Relaxed surfaces of SrCa2Fe2O5Cl2 (I4/mmm)

Miller indices refer to the conventional cell with roughly a = 3.8 Å, c = 23.5 Å. A slab's termination, or an adsorbate's site, needn't be the most stable one. Unless it was free, the lattice is the bulk crystal's, which may come from another functional.

A (001) slab (4 Ca, 4 Cl, 4 Fe, 10 O and 2 Sr atoms), relaxed in r2SCAN:
24
Lattice="5.4785 0 0 0 5.4785 0 0 0 24.8959" pbc="T T F"
Cl 0 0 7.665
Cl 2.739 2.739 7.665
Ca 2.739 0 8.869
Ca 0 2.739 8.869
O 1.37 1.37 10.282
O 4.109 1.37 10.282
O 1.37 4.109 10.282
O 4.109 4.109 10.282
Fe 0 0 10.549
Fe 2.739 2.739 10.549
O 0 0 12.448
Sr 2.739 0 12.448
Sr 0 2.739 12.448
O 2.739 2.739 12.448
Fe 0 0 14.347
Fe 2.739 2.739 14.347
O 1.37 1.37 14.614
O 4.109 1.37 14.614
O 1.37 4.109 14.614
O 4.109 4.109 14.614
Ca 2.739 0 16.027
Ca 0 2.739 16.027
Cl 0 0 17.231
Cl 2.739 2.739 17.231
